Relaxed structures from a DFT study of SiF4 adsorbed on amorphous SiO2 with 4.1 Si-CH3 per nm²

They can include metastable forms and reference structures, such as a clean host or a free molecule. Learned potentials proposed many of the starting structures, and made any amorphous part.

A slab (C6F4H24O54Si30), relaxed in r2SCAN+rVV10 with the first 34 atoms held:
118
Lattice="12.0481 0 0 -0.1842 12.0409 0 0 0 28" pbc="T T F"
H 6.495 8.504 5
H 1.397 2.37 5.221
H 5.891 4.253 5.189
H 11.44 11.547 5.236
O 0.269 11.591 5.618
O 0.771 2.226 5.933
O 8.161 3.645 6.092
H 10.633 4.226 6.212
Si 6.606 3.958 6.436
Si 6.571 8.685 6.449
Si 0.771 0.764 6.654
O 7.192 10.182 6.744
H 2.94 4.14 6.884
Si 9.444 3.98 7.027
O 5.941 2.668 7.147
O 7.549 7.546 7.092
O 5.076 8.57 7.086
O 2.237 0.405 7.21
O 6.488 5.182 7.481
O 9.145 0.083 7.704
O 11.695 0.874 7.784
O 9.067 5.368 7.81
O 3.884 10.753 7.875
O 9.703 2.679 7.951
Si 7.654 6.183 7.968
Si 7.948 10.878 8
Si 3.326 0.06 8.346
Si 10.2 1.178 8.301
Si 4.285 9.267 8.312
O 8.806 9.659 8.647
O 2.967 8.441 8.835
O 6.863 11.426 9.101
O 5.329 9.28 9.562
O 2.308 11.819 9.685
Si 2.999 4.313 8.333
O 3.011 5.907 8.475
O 4.471 1.162 8.659
Si 5.356 2.518 8.668
O 4.359 3.738 8.987
O 1.766 3.661 9.166
O 7.329 6.458 9.526
Si 2.855 7.031 9.595
O 6.512 2.63 9.816
O 10.341 1.09 9.901
Si 9.222 9.487 10.204
O 1.428 6.795 10.338
O 10.703 10.047 10.432
O 11.704 3.287 10.59
O 4.145 7.037 10.593
Si 1.274 3.349 10.678
O 9.042 7.977 10.718
Si 7.106 11.461 10.711
O 9.021 3.145 10.817
Si 10.442 2.336 10.936
Si 4.982 8.406 10.921
Si 7.574 2.414 11.026
Si 7.703 7.09 10.963
Si 2.022 0.325 11.124
O 7.925 0.846 11.058
O 8.204 10.36 11.093
O 1.966 1.958 11.18
O 0.338 11.858 11.353
O 6.424 7.963 11.516
O 1.675 4.587 11.697
Si 11.46 10.607 11.742
O 5.887 11.234 11.748
Si 1.187 6.156 11.816
O 3.974 9.268 11.848
O 8.064 5.988 12.066
O 0.341 9.359 12.179
O 2.794 11.689 12.251
O 10.743 1.766 12.405
O 7.072 2.734 12.541
O 11.741 6.193 12.46
O 1.966 7.217 12.79
F 4.068 2.952 12.928
Si 3.383 10.326 12.93
O 10.417 11.186 12.858
H 10.424 4.328 13.144
H 8.955 3.443 13.28
Si 1.17 8.56 13.317
Si 5.994 11.209 13.41
Si 10.324 0.644 13.5
Si 8.583 5.837 13.614
C 9.509 4.245 13.732
H 7.079 9.083 13.73
H 8.306 10.338 13.705
O 8.76 0.955 13.832
O 6.207 0.693 13.932
Si 7.364 1.813 13.894
O 2.266 9.601 13.858
O 4.561 10.684 13.947
F 1.739 2.646 14.003
Si 11.327 6.659 14.01
O 9.734 6.964 13.985
C 7.305 10.1 14.053
Si 3.172 3.249 14.164
F 3.072 4.792 14.389
H 6.313 5.408 14.434
O 0.067 8.053 14.38
H 6.751 7.103 14.619
H 9.783 3.97 14.748
C 7.123 6.082 14.719
H 0.329 0.585 14.834
H -0.047 4.422 14.891
C 11.324 0.791 15.033
H 7.29 10.123 15.145
C 11.928 5.439 15.27
F 3.819 2.614 15.437
H 11.25 1.791 15.464
C 7.198 2.74 15.473
H 6.22 3.218 15.534
H 0.872 5.756 15.596
H 7.959 3.486 15.671
H 10.977 0.071 15.778
H 7.359 5.915 15.771
H 11.282 5.431 16.151
H 7.233 1.993 16.271

A slab (C6F4H24O54Si30), relaxed in r2SCAN+rVV10 with the first 34 atoms held:
118
Lattice="12.0481 0 0 -0.1842 12.0409 0 0 0 28" pbc="T T F"
H 6.495 8.504 5
H 1.397 2.37 5.221
H 5.891 4.253 5.189
H 11.44 11.547 5.236
O 0.269 11.591 5.618
O 0.771 2.226 5.933
O 8.161 3.645 6.092
H 10.633 4.226 6.212
Si 6.606 3.958 6.436
Si 6.571 8.685 6.449
Si 0.771 0.764 6.654
O 7.192 10.182 6.744
H 2.94 4.14 6.884
Si 9.444 3.98 7.027
O 5.941 2.668 7.147
O 7.549 7.546 7.092
O 5.076 8.57 7.086
O 2.237 0.405 7.21
O 6.488 5.182 7.481
O 9.145 0.083 7.704
O 11.695 0.874 7.784
O 9.067 5.368 7.81
O 3.884 10.753 7.875
O 9.703 2.679 7.951
Si 7.654 6.183 7.968
Si 7.948 10.878 8
Si 3.326 0.06 8.346
Si 10.2 1.178 8.301
Si 4.285 9.267 8.312
O 8.806 9.659 8.647
O 2.967 8.441 8.835
O 6.863 11.426 9.101
O 5.329 9.28 9.562
O 2.308 11.819 9.685
Si 2.999 4.313 8.333
O 3.011 5.907 8.474
O 4.471 1.162 8.659
Si 5.356 2.518 8.668
O 4.359 3.738 8.987
O 1.766 3.661 9.166
O 7.329 6.458 9.526
Si 2.855 7.03 9.595
O 6.512 2.63 9.816
O 10.341 1.09 9.901
Si 9.222 9.487 10.204
O 1.429 6.795 10.338
O 10.703 10.046 10.432
O 11.704 3.287 10.589
O 4.145 7.037 10.593
Si 1.274 3.349 10.678
O 9.042 7.977 10.717
Si 7.106 11.461 10.711
O 9.021 3.145 10.817
Si 10.443 2.335 10.936
Si 4.982 8.406 10.921
Si 7.574 2.414 11.026
Si 7.703 7.09 10.963
Si 2.022 0.325 11.124
O 7.926 0.846 11.058
O 8.204 10.36 11.093
O 1.966 1.958 11.18
O 0.339 11.857 11.353
O 6.424 7.963 11.516
O 1.675 4.586 11.697
Si 11.46 10.606 11.742
O 5.887 11.234 11.748
Si 1.187 6.156 11.816
O 3.974 9.268 11.848
O 8.064 5.988 12.066
O 0.342 9.358 12.179
O 2.794 11.689 12.251
O 10.743 1.765 12.405
O 7.073 2.733 12.542
O 11.742 6.192 12.459
O 1.967 7.216 12.791
F 4.069 2.95 12.924
Si 3.383 10.326 12.93
O 10.417 11.185 12.858
H 10.425 4.327 13.143
H 8.956 3.441 13.279
Si 1.171 8.559 13.318
Si 5.994 11.209 13.41
Si 10.325 0.644 13.5
Si 8.584 5.835 13.614
C 9.51 4.244 13.731
H 7.079 9.082 13.728
H 8.306 10.336 13.704
O 8.761 0.954 13.831
O 6.209 0.692 13.933
Si 7.365 1.813 13.894
O 2.266 9.601 13.858
O 4.561 10.684 13.947
F 1.741 2.644 14.001
Si 11.328 6.658 14.01
O 9.734 6.963 13.986
C 7.305 10.098 14.052
Si 3.174 3.245 14.161
F 3.076 4.788 14.39
H 6.316 5.403 14.44
O 0.068 8.052 14.38
H 6.75 7.1 14.617
H 9.784 3.969 14.747
C 7.125 6.08 14.721
H 0.33 0.586 14.834
H -0.046 4.42 14.889
C 11.325 0.791 15.033
H 7.29 10.121 15.145
C 11.929 5.438 15.269
F 3.821 2.606 15.432
H 11.251 1.791 15.464
C 7.2 2.738 15.474
H 6.217 3.204 15.542
H 0.874 5.754 15.594
H 7.953 3.493 15.666
H 10.979 0.071 15.777
H 7.364 5.918 15.773
H 11.284 5.429 16.151
H 7.251 1.992 16.271

A slab (C6F4H24O54Si30), relaxed in r2SCAN+rVV10 with the first 34 atoms held:
118
Lattice="12.0481 0 0 -0.1842 12.0409 0 0 0 28" pbc="T T F"
H 6.495 8.504 5
H 1.397 2.37 5.221
H 5.891 4.253 5.189
H 11.44 11.547 5.236
O 0.269 11.591 5.618
O 0.771 2.226 5.933
O 8.161 3.645 6.092
H 10.633 4.226 6.212
Si 6.606 3.958 6.436
Si 6.571 8.685 6.449
Si 0.771 0.764 6.654
O 7.192 10.182 6.744
H 2.94 4.14 6.884
Si 9.444 3.98 7.027
O 5.941 2.668 7.147
O 7.549 7.546 7.092
O 5.076 8.57 7.086
O 2.237 0.405 7.21
O 6.488 5.182 7.481
O 9.145 0.083 7.704
O 11.695 0.874 7.784
O 9.067 5.368 7.81
O 3.884 10.753 7.875
O 9.703 2.679 7.951
Si 7.654 6.183 7.968
Si 7.948 10.878 8
Si 3.326 0.06 8.346
Si 10.2 1.178 8.301
Si 4.285 9.267 8.312
O 8.806 9.659 8.647
O 2.967 8.441 8.835
O 6.863 11.426 9.101
O 5.329 9.28 9.562
O 2.308 11.819 9.685
Si 2.994 4.306 8.335
O 2.989 5.9 8.485
O 4.469 1.164 8.659
Si 5.356 2.518 8.667
O 4.362 3.742 8.986
O 1.771 3.633 9.166
O 7.328 6.456 9.527
Si 2.847 7.033 9.598
O 6.514 2.626 9.814
O 10.339 1.089 9.901
Si 9.221 9.484 10.203
O 1.418 6.823 10.342
O 10.703 10.042 10.433
O 11.707 3.28 10.594
O 4.141 7.035 10.59
Si 1.277 3.346 10.685
O 9.039 7.974 10.717
Si 7.106 11.457 10.711
O 9.02 3.142 10.823
Si 10.442 2.332 10.939
Si 4.977 8.404 10.918
Si 7.573 2.409 11.025
Si 7.7 7.088 10.965
Si 2.021 0.321 11.125
O 7.926 0.842 11.06
O 8.204 10.356 11.093
O 1.967 1.954 11.201
O 0.338 11.853 11.354
O 6.419 7.961 11.515
O 1.669 4.601 11.676
Si 11.457 10.604 11.744
O 5.886 11.227 11.746
Si 1.174 6.16 11.81
O 3.963 9.266 11.84
O 8.06 5.991 12.072
O 0.34 9.357 12.183
O 2.792 11.688 12.257
O 10.74 1.762 12.41
O 7.06 2.724 12.537
O 11.727 6.2 12.451
O 1.958 7.206 12.802
Si 3.381 10.32 12.932
O 10.411 11.185 12.856
F 4.041 2.653 13.143
H 10.404 4.315 13.168
H 8.929 3.441 13.297
Si 1.166 8.556 13.322
Si 5.998 11.192 13.407
Si 10.319 0.641 13.503
Si 8.571 5.839 13.624
C 9.485 4.241 13.75
H 7.101 9.074 13.709
H 8.317 10.339 13.707
O 8.756 0.962 13.84
O 6.208 0.675 13.935
Si 7.353 1.808 13.89
O 2.264 9.595 13.86
O 4.569 10.659 13.943
F 1.634 2.73 14.036
Si 11.325 6.656 14.008
O 9.731 6.956 13.998
C 7.316 10.089 14.046
Si 3.139 2.515 14.403
H 6.29 5.441 14.44
O 0.059 8.053 14.383
H 6.756 7.128 14.629
C 7.112 6.101 14.726
H 9.752 3.971 14.77
H 0.315 0.527 14.851
H 11.955 4.404 14.896
C 11.316 0.772 15.04
F 3.286 1.111 15.062
H 7.293 10.099 15.138
C 11.955 5.433 15.248
F 3.56 3.612 15.437
H 11.271 1.777 15.463
C 7.142 2.744 15.461
H 6.172 3.245 15.476
H 0.935 5.706 15.494
H 7.904 3.483 15.681
H 10.941 0.069 15.787
H 7.345 5.929 15.778
H 11.38 5.481 16.176
H 7.137 2.005 16.266
